Relaxed surfaces of Sc9B16Tl2 (P-6m2)

Miller indices refer to the conventional cell with roughly a = 3.2 Å, c = 36.1 Å. A slab's termination, or an adsorbate's site, needn't be the most stable one. Unless it was free, the lattice is the bulk crystal's, which may come from another functional.

A (0001) slab (16 B, 9 Sc and 2 Tl atoms), relaxed in r2SCAN:
27
Lattice="3.164 0 0 -1.582 2.7401 0 0 0 48.0564" pbc="T T F"
Tl 0 1.827 7.334
Sc 0 0 10.006
B 1.582 0.913 11.69
B 0 1.827 11.692
Sc 0 0 13.478
B 1.582 0.913 15.23
B 0 1.827 15.229
Sc 0 0 16.988
B 1.582 0.913 18.751
B 0 1.827 18.751
Sc 0 0 20.508
B 1.582 0.913 22.269
B 0 1.827 22.269
Sc 0 0 24.028
B 1.582 0.913 25.787
B 0 1.827 25.787
Sc 0 0 27.548
B 1.582 0.913 29.305
B 0 1.827 29.305
Sc 0 0 31.069
B 1.582 0.913 32.826
B 0 1.827 32.828
Sc 0 0 34.578
B 1.582 0.913 36.367
B 0 1.827 36.364
Sc 0 0 38.05
Tl 0 1.827 40.723

A (10-18) slab (80 B, 45 Sc and 10 Tl atoms), relaxed in r2SCAN with the first 62 atoms held:
135
Lattice="3.164 0 0 0 42.2204 0 0 0 28.6284" pbc="T T F"
Sc 0 18.866 11.726
B 1.582 20.765 11.811
B 0 33.13 11.842
Tl 0 12.272 11.995
Sc 1.582 35.107 11.974
B 1.582 7.223 12.134
B 0 37.084 12.107
Sc 0 9.128 12.223
B 1.582 28.701 12.357
Sc 0 30.675 12.488
B 0 2.777 12.639
B 1.582 32.656 12.622
Sc 1.582 4.754 12.771
B 0 6.755 12.918
B 0 24.268 12.871
Sc 1.582 26.242 13.001
B 0 28.227 13.138
B 1.582 40.565 13.152
Sc 0 0.33 13.29
B 1.582 2.302 13.419
B 1.582 19.823 13.376
Tl 0 14.774 13.515
Sc 0 21.817 13.519
B 1.582 23.795 13.652
B 0 36.136 13.668
Sc 1.582 38.116 13.802
B 0 40.091 13.933
Sc 1.582 17.443 14.068
B 0 19.342 14.153
B 1.582 31.707 14.184
Tl 1.582 10.849 14.337
Sc 0 33.684 14.316
B 1.582 35.662 14.448
B 0 5.8 14.475
Sc 1.582 7.706 14.564
B 0 27.278 14.699
Sc 1.582 29.252 14.83
B 1.582 1.354 14.981
B 0 31.233 14.964
Sc 0 3.331 15.113
B 1.582 22.846 15.212
B 1.582 5.332 15.26
Sc 0 24.819 15.342
B 1.582 26.804 15.48
B 0 39.142 15.494
Sc 1.582 41.127 15.631
B 0 18.4 15.718
B 0 0.88 15.761
Tl 1.582 13.351 15.857
Sc 1.582 20.395 15.861
B 0 22.372 15.993
B 1.582 34.713 16.01
Sc 0 36.694 16.144
B 1.582 38.668 16.275
Sc 0 16.02 16.409
B 1.582 17.92 16.495
B 0 30.285 16.525
Tl 0 9.426 16.678
Sc 1.582 32.262 16.658
B 1.582 4.377 16.817
B 0 34.239 16.79
Sc 0 6.283 16.906
Sc 0 11.635 7.185
B 1.582 10.04 7.651
Sc 1.582 7.537 8.05
B 0 5.669 8.207
B 0 9.548 8.293
Sc 0 3.141 8.582
B 1.582 1.238 8.716
B 1.582 5.154 8.759
Tl 1.582 13.765 9
Sc 1.582 40.935 9.087
B 0 39.038 9.223
B 0 0.727 9.253
Sc 0 36.519 9.578
B 1.582 34.618 9.702
B 0 8.621 9.809
B 1.582 38.528 9.766
Sc 1.582 10.563 9.917
Sc 1.582 32.095 10.093
B 0 30.189 10.217
B 1.582 4.152 10.312
B 0 34.106 10.26
Sc 0 6.178 10.484
B 1.582 8.165 10.587
Sc 0 27.661 10.606
Tl 1.582 16.279 10.704
B 1.582 25.753 10.729
B 1.582 29.678 10.774
B 0 41.935 10.821
Sc 1.582 1.748 11.001
B 0 3.71 11.082
Sc 1.582 23.218 11.122
B 0 21.297 11.255
B 0 25.24 11.287
B 1.582 37.52 11.332
Sc 0 39.532 11.512
B 1.582 41.5 11.591
B 1.582 25.869 17.04
Sc 0 27.836 17.12
B 1.582 29.849 17.3
B 0 42.127 17.345
B 0 3.847 17.375
Sc 1.582 1.929 17.51
B 0 21.436 17.55
Sc 1.582 23.399 17.63
B 0 25.434 17.811
B 1.582 37.69 17.858
B 1.582 41.614 17.903
Sc 0 39.707 18.027
B 1.582 16.978 18.052
Sc 0 18.958 18.15
B 1.582 20.998 18.321
B 0 33.262 18.372
B 0 37.179 18.415
Sc 1.582 35.274 18.539
Tl 0 11.74 18.618
Sc 1.582 14.536 18.761
B 0 16.503 18.817
B 1.582 28.841 18.866
B 1.582 32.751 18.93
Sc 0 30.85 19.054
B 0 24.422 19.378
B 0 28.33 19.408
Sc 1.582 26.434 19.545
Tl 1.582 8.439 19.553
B 1.582 19.997 19.873
B 1.582 23.911 19.915
Sc 0 22.009 20.05
B 0 15.603 20.351
B 0 19.486 20.42
Sc 1.582 17.614 20.576
B 1.582 15.15 21.012
Tl 1.582 10.895 21.45
Sc 0 13.644 21.692

A (10-17) slab (80 B, 45 Sc and 10 Tl atoms), relaxed in r2SCAN with the first 82 atoms held:
135
Lattice="3.164 0 0 1.582 40.8649 0 0 0 30.7621" pbc="T T F"
Tl 3.164 12.924 11.861
B 3.164 24.951 12.048
Sc 1.582 26.928 12.065
B 3.164 28.918 12.088
B 3.164 36.845 12.164
Sc 1.582 38.83 12.185
B 3.164 40.808 12.202
B 1.582 7.891 12.289
Sc 3.164 9.799 12.269
B 1.582 20.541 12.807
Sc 3.164 22.541 12.836
B 1.582 24.523 12.855
B 1.582 32.453 12.932
B 3.164 3.482 13.048
Sc 3.164 34.434 12.951
B 1.582 36.416 12.97
Sc 1.582 5.463 13.067
B 3.164 7.469 13.099
Tl 3.164 15.509 13.235
Sc 1.582 18.205 13.634
B 3.164 20.107 13.61
B 3.164 28.061 13.701
Sc 1.582 30.039 13.718
B 3.164 32.024 13.739
Sc 3.164 1.075 13.838
B 3.164 39.951 13.815
B 1.582 3.052 13.854
Tl 1.582 11.638 14.281
B 1.582 23.665 14.467
Sc 3.164 25.642 14.484
B 1.582 27.632 14.507
B 1.582 35.558 14.583
Sc 3.164 37.543 14.604
B 1.582 39.522 14.621
B 3.164 6.605 14.709
Sc 1.582 8.513 14.688
B 3.164 19.255 15.227
Sc 1.582 21.255 15.255
B 3.164 23.237 15.274
B 3.164 31.167 15.352
Sc 1.582 33.148 15.371
B 3.164 35.13 15.39
B 1.582 2.195 15.468
Sc 3.164 4.177 15.487
B 1.582 6.182 15.518
Tl 1.582 14.223 15.655
B 1.582 18.82 16.03
Sc 3.164 16.919 16.054
B 1.582 26.774 16.12
Sc 3.164 28.753 16.138
B 1.582 30.738 16.158
B 1.582 38.665 16.234
B 3.164 1.766 16.274
Sc 3.164 40.654 16.258
Tl 3.164 10.352 16.7
B 3.164 22.379 16.887
Sc 1.582 24.356 16.904
B 3.164 26.346 16.927
B 3.164 34.272 17.003
Sc 1.582 36.257 17.024
B 3.164 38.236 17.041
B 1.582 5.319 17.128
Sc 3.164 7.226 17.108
B 1.582 17.969 17.646
Sc 3.164 19.969 17.675
B 1.582 21.951 17.694
B 1.582 29.881 17.771
Sc 3.164 31.862 17.79
B 1.582 33.844 17.809
B 3.164 0.909 17.887
Sc 1.582 2.891 17.906
B 3.164 4.896 17.938
Tl 3.164 12.936 18.074
B 3.164 17.534 18.449
Sc 1.582 15.633 18.473
B 3.164 25.488 18.54
Sc 1.582 27.467 18.557
B 3.164 29.452 18.578
B 1.582 0.48 18.694
B 3.164 37.378 18.654
Sc 1.582 39.368 18.677
Tl 1.582 9.065 19.12
B 1.582 10.158 7.772
Sc 1.582 7.821 8.194
B 3.164 9.961 8.182
B 3.164 6.024 8.48
Sc 3.164 3.561 8.973
B 1.582 5.563 9.062
B 1.582 1.701 9.222
Sc 3.164 40.085 9.713
B 3.164 1.225 9.792
B 3.164 9.135 9.877
Sc 1.582 11.086 9.875
B 1.582 38.196 9.946
Sc 1.582 35.705 10.478
B 3.164 37.722 10.528
B 1.582 4.693 10.659
Sc 3.164 6.736 10.711
B 1.582 8.727 10.675
B 3.164 33.81 10.713
Sc 3.164 31.306 11.25
B 1.582 33.333 11.297
B 3.164 0.322 11.406
B 3.164 4.3 11.446
Sc 1.582 2.352 11.475
B 1.582 29.408 11.493
B 1.582 36.888 19.249
B 1.582 21.097 19.305
Sc 3.164 23.061 19.274
B 1.582 25.097 19.339
B 1.582 32.962 19.445
Sc 1.582 5.926 19.51
Sc 3.164 34.99 19.491
Sc 1.582 18.659 20.044
B 3.164 32.484 20.03
B 3.164 16.676 20.056
B 3.164 20.7 20.101
B 3.164 28.566 20.215
Sc 1.582 30.586 20.264
Tl 1.581 11.485 20.847
Sc 3.164 14.281 20.844
B 1.582 16.242 20.85
B 1.582 28.089 20.797
B 1.582 24.173 20.964
Sc 3.164 26.192 21.027
B 3.164 23.694 21.528
B 3.164 19.774 21.711
Sc 1.582 21.798 21.771
Tl 3.164 7.914 21.945
B 1.582 19.291 22.286
B 1.582 15.378 22.417
Sc 3.164 17.417 22.542
B 3.164 14.923 23.075
Tl 3.165 10.5 23.63
Sc 1.582 13.355 23.682

A (10-13) slab (64 B, 36 Sc and 8 Tl atoms), relaxed in r2SCAN with the first 48 atoms held:
108
Lattice="3.164 0 0 1.582 37.0083 0 0 0 28.0852" pbc="T T F"
Sc 1.582 9.684 11.684
B 3.164 30.444 11.73
B 1.582 26.808 11.838
Tl 1.582 18.815 11.891
Sc 1.582 35.791 12.011
B 3.164 7.767 12.184
B 1.582 4.13 12.293
Sc 3.164 24.89 12.338
Sc 1.582 13.051 12.451
B 3.164 33.873 12.511
B 1.582 30.241 12.62
Sc 3.164 2.216 12.793
B 1.582 22.953 12.833
B 3.164 11.215 12.97
B 1.582 7.563 13.075
Sc 3.164 28.314 13.118
B 1.582 0.295 13.292
B 1.582 33.671 13.402
Sc 3.164 5.651 13.576
B 1.582 26.401 13.619
B 3.164 22.743 13.722
B 1.582 11.019 13.862
Tl 3.164 15.353 13.912
Sc 3.164 31.749 13.901
B 1.582 3.724 14.074
B 3.164 0.092 14.183
Sc 1.582 20.914 14.243
Sc 3.164 9.075 14.356
B 1.582 29.835 14.401
B 3.164 26.199 14.51
Tl 3.164 18.207 14.563
Sc 3.164 35.182 14.683
B 1.582 7.158 14.856
B 3.164 3.521 14.964
Sc 1.582 24.281 15.01
Sc 3.164 12.443 15.123
B 1.582 33.265 15.183
B 3.164 29.632 15.292
Sc 1.582 1.607 15.465
B 3.164 22.344 15.505
B 1.582 10.607 15.642
B 3.164 6.955 15.746
Sc 1.582 27.706 15.79
B 1.582 36.694 15.964
B 3.164 33.062 16.073
Sc 1.582 5.042 16.247
B 3.164 25.793 16.291
B 1.582 22.134 16.394
Sc 3.164 3.357 7.534
B 3.164 12.267 8.013
B 1.582 1.67 8.157
Sc 3.164 6.806 8.346
B 1.582 12.173 8.466
B 1.582 4.922 8.817
B 3.164 1.338 8.868
Sc 3.164 10.161 9.043
Sc 3.164 36.368 9.285
B 3.164 4.728 9.65
B 1.582 8.288 9.574
Sc 1.582 25.472 9.716
Sc 3.164 13.692 9.807
B 1.582 34.619 9.995
Sc 1.582 2.823 10.202
B 1.582 11.792 10.314
B 3.164 23.753 10.321
B 3.164 8.12 10.43
Sc 1.582 28.92 10.541
B 3.164 0.861 10.639
B 3.164 34.305 10.697
Tl 1.581 16.11 10.831
Sc 1.582 6.238 10.928
B 1.582 23.43 11.035
B 3.164 27.026 11
B 3.164 11.597 11.194
Sc 1.582 32.386 11.204
B 3.164 4.328 11.432
B 1.582 0.676 11.512
Sc 3.164 21.606 11.478
B 3.164 10.481 16.504
Sc 1.582 31.15 16.525
B 3.164 36.384 16.664
B 3.164 3.105 16.838
Sc 3.164 20.15 16.807
Tl 1.579 14.615 16.881
Sc 1.582 8.573 16.978
B 3.164 29.275 17.085
B 1.582 25.582 17.168
B 1.582 3.001 17.325
Sc 1.582 34.659 17.39
B 3.164 6.628 17.611
Tl 1.577 17.471 17.574
Sc 3.164 23.511 17.711
Sc 1.582 11.759 17.831
B 3.164 32.706 17.814
B 1.582 29.115 17.957
B 1.582 6.513 18.07
B 1.582 21.555 18.103
Sc 3.164 27.173 18.428
B 1.582 32.424 18.512
B 3.164 21.234 18.829
B 1.582 25.166 19.006
Sc 3.164 30.821 19.268
B 3.164 25.084 19.467
Sc 1.582 19.819 19.739
B 1.582 28.772 19.818
Tl 3.171 13.981 19.852
B 3.164 28.665 20.256
Tl 3.169 16.975 20.564

A (10-16) slab (80 B, 45 Sc and 10 Tl atoms), relaxed in r2SCAN with the first 47 atoms held:
135
Lattice="3.164 0 0 0 39.6526 0 0 0 27.3502" pbc="T T F"
Sc 0 31.904 11.485
B 1.582 29.928 11.589
B 0 1.772 11.808
Tl 1.582 17.371 11.89
Sc 1.582 39.449 11.911
B 1.582 21.984 11.984
B 0 37.466 12.012
Sc 0 20.087 12.123
B 1.582 9.338 12.244
Sc 0 7.334 12.335
B 1.582 5.355 12.437
B 0 29.55 12.42
Sc 1.582 27.562 12.518
B 0 25.588 12.622
B 1.582 37.087 12.843
Sc 0 35.108 12.945
B 1.582 33.129 13.047
Tl 0 13.571 13.169
B 0 4.976 13.268
Sc 1.582 3.002 13.372
B 0 1.014 13.47
B 1.582 25.209 13.453
B 1.582 21.233 13.649
Sc 0 23.23 13.555
Sc 0 10.477 13.767
B 1.582 8.574 13.904
B 0 32.751 13.878
Sc 1.582 30.768 13.979
B 0 28.792 14.082
B 1.582 0.636 14.301
Tl 0 16.235 14.383
Sc 0 38.313 14.405
B 0 20.847 14.477
B 1.582 36.33 14.505
Sc 1.582 18.951 14.617
B 0 8.202 14.738
Sc 1.582 6.198 14.828
B 0 4.219 14.93
B 1.582 28.414 14.913
Sc 0 26.426 15.011
B 1.582 24.451 15.115
B 0 35.951 15.336
Sc 1.582 33.972 15.438
B 0 31.993 15.541
Tl 1.582 12.435 15.663
B 1.582 3.84 15.761
Sc 0 1.866 15.866
Sc 1.582 29.763 7.587
Tl 0 15.851 7.655
B 1.582 7.362 7.793
B 0 27.991 7.875
Sc 0 37.32 7.863
B 1.582 39.079 8.022
B 0 7.194 8.196
Sc 1.582 5.053 8.335
B 1.582 35.438 8.293
Sc 0 25.515 8.526
B 1.582 27.526 8.516
Sc 0 12.659 8.559
B 0 3.333 8.749
B 1.582 23.689 8.898
B 0 35.019 8.887
Tl 0 18.652 9.001
Sc 1.582 33.027 8.97
B 1.582 11.091 9.177
B 0 31.027 9.151
Sc 0 0.909 9.288
B 1.582 2.892 9.359
B 0 23.226 9.51
Sc 1.582 21.364 9.553
B 1.582 38.541 9.586
Sc 1.582 8.61 9.821
B 0 10.63 9.842
B 0 6.482 9.945
B 1.582 30.688 9.931
Sc 0 28.704 10.107
B 1.582 26.704 10.153
Tl 1.582 14.775 10.419
B 0 38.206 10.392
Sc 1.582 36.232 10.511
B 0 34.212 10.565
B 1.582 6.127 10.75
Sc 0 4.149 10.939
B 1.582 2.096 10.988
B 0 26.338 10.967
Sc 1.582 24.397 11.124
B 0 22.349 11.165
B 0 9.748 11.43
Sc 1.582 11.684 11.407
B 1.582 33.855 11.384
B 0 24.075 15.925
Sc 1.582 22.039 15.982
B 1.582 39.562 15.962
B 0 20.065 16.127
Sc 1.582 9.365 16.338
B 0 7.47 16.408
Sc 0 29.625 16.412
B 1.582 31.67 16.36
B 1.582 27.647 16.605
Sc 1.582 37.185 16.837
B 0 39.203 16.781
B 1.582 19.67 16.943
Sc 0 17.727 17.026
B 0 35.21 16.956
Sc 0 5.049 17.239
B 1.582 7.081 17.222
Tl 1.582 14.966 17.205
B 1.582 3.068 17.415
B 0 27.303 17.412
Sc 1.582 25.168 17.531
B 0 23.193 17.575
B 1.582 34.876 17.763
B 1.582 30.881 17.985
Sc 0 32.859 18.061
B 0 2.724 18.192
B 1.582 22.739 18.185
Sc 1.582 0.729 18.373
B 0 38.394 18.458
Tl 0 11.221 18.648
B 1.582 18.875 18.557
Sc 0 20.916 18.567
B 0 30.442 18.605
Sc 0 8.066 18.808
B 1.582 6.196 18.851
Sc 1.582 28.736 19.029
B 1.582 37.977 19.055
B 0 18.437 19.23
B 0 26.594 19.163
B 1.582 34.343 19.328
B 0 5.722 19.48
Sc 0 36.1 19.489
B 1.582 26.422 19.563
Sc 1.582 3.95 19.761
Sc 1.582 16.853 19.84
Tl 0 13.953 19.992

A (10-16) slab (80 B, 45 Sc and 10 Tl atoms), relaxed in r2SCAN with the first 91 atoms held:
135
Lattice="3.164 0 0 0 39.6526 0 0 0 31.9041" pbc="T T F"
Tl 0 13.571 11.703
B 0 4.976 11.801
Sc 1.582 3.002 11.906
B 0 1.014 12.004
Sc 0 23.23 12.089
B 1.582 21.233 12.182
Sc 0 10.477 12.3
B 1.582 8.574 12.437
B 0 32.751 12.412
Sc 1.582 30.768 12.512
B 0 28.792 12.615
B 1.582 0.636 12.835
Tl 0 16.235 12.916
Sc 0 38.313 12.938
B 0 20.847 13.01
B 1.582 36.33 13.039
Sc 1.582 18.951 13.15
B 0 8.202 13.271
Sc 1.582 6.198 13.362
B 1.582 28.414 13.447
B 0 4.219 13.464
Sc 0 26.426 13.545
B 1.582 24.451 13.649
B 0 35.951 13.87
Sc 1.582 33.972 13.972
B 0 31.993 14.074
Tl 1.582 12.435 14.196
B 1.582 3.84 14.295
Sc 0 1.866 14.399
B 0 24.073 14.48
B 1.582 39.531 14.497
Sc 1.582 22.094 14.582
B 0 20.096 14.676
Sc 1.582 9.341 14.794
B 0 7.438 14.93
B 1.582 31.615 14.905
Sc 0 29.632 15.005
B 1.582 27.656 15.109
B 0 39.152 15.328
Tl 1.582 15.099 15.41
Sc 1.582 37.176 15.432
B 1.582 19.711 15.504
B 0 35.194 15.532
Sc 0 17.815 15.644
B 1.582 7.066 15.764
Sc 0 5.062 15.855
B 0 27.277 15.94
B 1.582 3.083 15.957
Sc 1.582 25.29 16.038
B 0 23.315 16.142
B 1.582 34.815 16.363
Sc 0 32.836 16.465
B 1.582 30.857 16.567
Tl 0 11.299 16.69
B 0 2.704 16.788
Sc 1.582 0.73 16.892
B 1.582 22.937 16.974
B 0 38.395 16.991
Sc 0 20.958 17.076
B 1.582 18.96 17.169
Sc 0 8.205 17.287
B 1.582 6.302 17.424
B 0 30.478 17.399
Sc 1.582 28.496 17.499
B 0 26.52 17.602
B 1.582 38.016 17.822
Tl 0 13.963 17.903
Sc 0 36.04 17.925
B 0 18.575 17.997
B 1.582 34.058 18.026
Sc 1.582 16.679 18.137
Sc 1.582 3.926 18.349
B 0 5.93 18.258
B 1.582 26.141 18.434
B 0 1.947 18.451
Sc 0 24.154 18.532
B 1.582 22.179 18.636
B 0 33.679 18.857
Sc 1.582 31.7 18.959
B 0 29.721 19.061
Tl 1.582 10.163 19.183
B 1.582 1.568 19.282
Sc 0 39.246 19.386
B 0 21.801 19.467
B 1.582 37.259 19.484
Sc 1.582 19.822 19.569
B 0 17.824 19.663
Sc 1.582 7.069 19.781
B 1.582 29.342 19.892
Sc 0 27.36 19.992
B 1.582 25.384 20.096
B 1.582 10.581 7.789
B 0 10.407 8.211
Sc 1.582 8.274 8.345
B 0 6.5 8.737
B 1.582 6.075 9.346
Sc 0 4.068 9.362
B 1.582 2.22 9.713
Sc 1.582 11.626 9.834
B 0 9.68 9.952
B 0 1.783 10.327
Sc 1.582 39.423 10.393
B 0 37.546 10.743
B 1.582 9.32 10.774
Sc 0 7.338 10.924
B 1.582 5.306 10.992
Sc 0 35.082 11.43
B 1.582 37.106 11.353
B 1.582 33.203 11.788
B 0 36.807 20.109
Sc 0 15.427 20.517
B 1.582 17.404 20.466
B 0 32.904 20.542
Sc 1.582 34.928 20.466
Tl 1.582 12.652 20.757
B 0 25.059 20.905
Sc 1.582 23.019 20.973
B 0 21.042 21.156
B 1.582 32.463 21.155
Sc 0 30.589 21.505
B 1.582 28.579 21.568
B 1.582 20.688 21.961
Tl 0 9.081 22.06
B 1.582 16.553 22.053
Sc 0 18.556 22.082
B 0 28.141 22.185
B 0 24.298 22.541
Sc 1.582 26.293 22.538
B 0 16.112 22.716
B 1.582 23.873 23.165
Sc 1.582 14.583 23.4
Tl 0 11.735 23.578
Sc 0 22.135 23.572
B 1.582 19.986 23.71
B 0 19.82 24.109

A (10-15) slab (64 B, 36 Sc and 8 Tl atoms), relaxed in r2SCAN with the first 56 atoms held:
108
Lattice="3.164 0 0 1.582 38.5972 0 0 0 28.9164" pbc="T T F"
Tl 1.582 15.174 11.688
B 3.164 22.851 11.672
B 1.582 6.603 12.342
B 1.582 37.648 12.405
Sc 1.582 12.125 12.484
B 1.582 22.52 12.523
B 3.164 30.098 12.47
Sc 3.164 4.64 12.573
Sc 3.164 35.679 12.635
B 3.164 10.235 12.744
Tl 1.582 17.911 12.727
Sc 1.582 28.121 12.696
B 1.582 2.663 12.8
Sc 3.164 20.636 12.785
B 3.164 26.158 12.927
B 1.582 33.711 12.864
B 1.582 9.917 13.6
B 3.164 2.339 13.654
B 3.164 33.387 13.718
Sc 3.164 7.924 13.82
B 1.582 25.834 13.781
Sc 1.582 0.374 13.884
Sc 1.582 31.415 13.946
B 1.582 5.956 14.05
Sc 3.164 23.865 14.011
B 1.582 36.999 14.113
Tl 3.164 14.202 14.25
B 1.582 21.878 14.233
B 3.164 29.45 14.177
B 3.164 5.631 14.903
Sc 3.164 11.152 15.046
B 1.582 29.126 15.031
B 3.164 36.675 14.967
Sc 1.582 3.667 15.135
B 3.164 21.547 15.085
Sc 1.582 34.707 15.196
B 1.582 9.262 15.305
Tl 3.164 16.939 15.289
Sc 1.582 19.664 15.347
Sc 3.164 27.149 15.258
B 3.164 1.691 15.361
B 3.164 32.738 15.426
B 1.582 25.185 15.489
B 1.582 1.366 16.215
B 3.164 8.945 16.162
B 3.164 24.861 16.343
B 1.582 32.414 16.28
Sc 1.582 6.951 16.382
Sc 1.582 37.999 16.446
Sc 3.164 30.442 16.508
B 3.164 4.983 16.611
Sc 1.582 22.893 16.573
B 1.582 28.477 16.739
B 3.164 36.027 16.674
Tl 1.582 13.229 16.811
B 3.164 20.905 16.795
Sc 3.164 6.452 7.522
B 1.582 4.697 7.918
B 3.164 11.963 7.986
B 1.582 11.806 8.419
B 3.164 4.272 8.571
Sc 1.582 2.26 8.735
Sc 3.164 9.723 8.702
B 1.582 7.801 9
B 3.164 0.45 9.217
B 3.164 7.516 9.804
B 1.582 0.039 9.853
Sc 3.164 13.122 9.963
Sc 1.582 36.631 10.016
Sc 1.582 5.576 10.099
B 1.582 11.167 10.185
B 3.164 3.565 10.265
B 3.164 34.788 10.481
B 3.164 10.864 11.036
B 1.582 3.278 11.1
B 1.582 34.381 11.128
Sc 1.582 8.897 11.247
Sc 3.164 32.362 11.335
Sc 3.164 1.34 11.395
B 3.164 6.916 11.513
Sc 1.582 24.712 11.455
B 3.164 37.929 11.567
B 1.582 30.515 11.805
B 1.582 4.791 17.125
B 1.582 35.607 17.336
Sc 1.582 10.144 17.59
B 1.582 20.543 17.623
B 3.164 28.211 17.569
Sc 3.164 18.554 17.804
Sc 1.582 26.172 17.77
Sc 3.164 33.772 17.812
B 1.582 31.757 18.002
B 3.164 24.207 18.083
Tl 1.582 15.807 18.268
B 3.164 31.357 18.654
B 1.582 23.916 18.911
Sc 1.582 29.543 19.127
Sc 3.164 21.779 19.168
B 3.164 27.552 19.25
B 1.582 19.789 19.264
Tl 3.164 12.266 19.795
B 3.164 19.383 19.947
B 1.582 27.166 19.902
Sc 3.164 25.464 20.422
Sc 1.582 17.881 20.701
B 1.582 23.323 20.694
B 3.164 23.184 21.102
Tl 3.164 15.013 21.172

A (10-11) slab (64 B, 36 Sc and 8 Tl atoms), relaxed in r2SCAN with the first 46 atoms held:
108
Lattice="3.164 0 0 1.582 36.1877 0 0 0 27.2726" pbc="T T F"
Sc 1.582 28.749 11.337
B 1.582 4.915 11.359
Tl 3.164 19.173 11.526
B 1.582 8.426 11.626
Sc 1.582 32.262 11.604
B 3.164 23.404 11.847
B 1.582 11.961 11.894
Sc 1.582 35.773 11.871
Sc 3.164 3.096 12.137
B 3.164 26.931 12.115
Sc 3.164 6.609 12.404
B 3.164 30.442 12.382
B 3.164 33.95 12.648
Sc 3.164 10.111 12.67
B 1.582 23.328 12.757
B 1.582 1.269 12.914
Sc 3.164 13.555 12.931
B 1.582 26.862 13.026
B 1.582 4.777 13.181
B 1.582 30.373 13.293
B 1.582 8.288 13.447
Sc 3.164 21.596 13.542
B 1.582 33.881 13.559
B 1.582 11.816 13.715
B 3.164 1.2 13.825
Sc 3.164 25.039 13.803
Tl 1.582 16.046 14.037
B 3.164 4.708 14.092
Sc 3.164 28.541 14.069
Tl 1.582 18.965 14.258
Sc 3.164 32.054 14.336
B 3.164 8.219 14.358
B 3.164 11.753 14.627
B 1.582 23.196 14.58
Sc 3.164 35.565 14.603
B 1.582 26.724 14.847
Sc 1.582 2.889 14.869
Sc 1.582 6.401 15.136
B 1.582 30.235 15.114
Sc 1.582 9.904 15.402
B 1.582 33.743 15.38
B 3.164 23.12 15.49
B 3.164 1.062 15.647
Sc 1.582 13.347 15.664
B 3.164 26.655 15.758
B 3.164 4.57 15.913
B 1.582 1.539 7.84
B 1.582 5.234 8.12
B 3.164 1.503 8.301
Sc 3.164 25.447 8.409
B 3.164 5.202 8.582
B 1.582 12.178 8.647
Sc 3.164 28.961 8.708
Sc 3.164 32.435 8.984
B 3.164 12.147 9.111
Sc 3.164 35.813 9.192
B 1.582 23.868 9.276
Sc 1.582 3.278 9.431
B 1.582 27.173 9.441
Sc 1.582 6.931 9.734
B 1.582 30.634 9.7
Sc 1.582 10.249 9.976
B 3.164 23.643 10.021
B 1.582 34.081 9.984
B 3.164 1.418 10.19
Sc 1.582 13.831 10.229
B 3.164 27.09 10.299
B 3.164 5.014 10.467
B 3.164 30.572 10.575
Sc 1.582 21.892 10.704
B 3.164 8.5 10.787
Tl 3.165 16.354 10.886
B 3.164 34.042 10.86
B 3.164 12.023 10.998
B 1.582 1.368 11.085
Sc 1.582 25.299 11.13
B 3.164 30.184 16.007
B 3.164 8.081 16.185
Sc 1.581 21.22 16.191
B 3.164 33.733 16.28
B 3.164 11.623 16.432
B 1.582 1.048 16.503
Sc 1.582 24.673 16.586
Sc 1.582 28.342 16.737
B 1.582 4.477 16.769
Sc 1.582 31.894 17.025
B 1.582 8.018 17.078
Tl 3.16 15.754 17.084
B 1.583 11.603 17.313
Tl 3.162 18.682 17.345
B 3.164 22.798 17.266
Sc 1.582 35.507 17.293
Sc 3.164 2.699 17.5
B 3.164 26.478 17.634
Sc 3.164 6.103 17.818
B 3.164 30.042 17.895
B 1.582 22.588 18.033
Sc 3.164 9.766 18.078
B 1.582 26.47 18.112
B 3.164 33.644 18.177
Sc 3.165 13.06 18.438
B 1.582 29.991 18.381
B 1.582 33.596 18.643
B 1.582 7.87 18.968
Sc 3.164 21.32 19.14
B 3.164 7.834 19.417
Tl 1.592 15.549 20.119
Tl 1.59 18.618 20.376
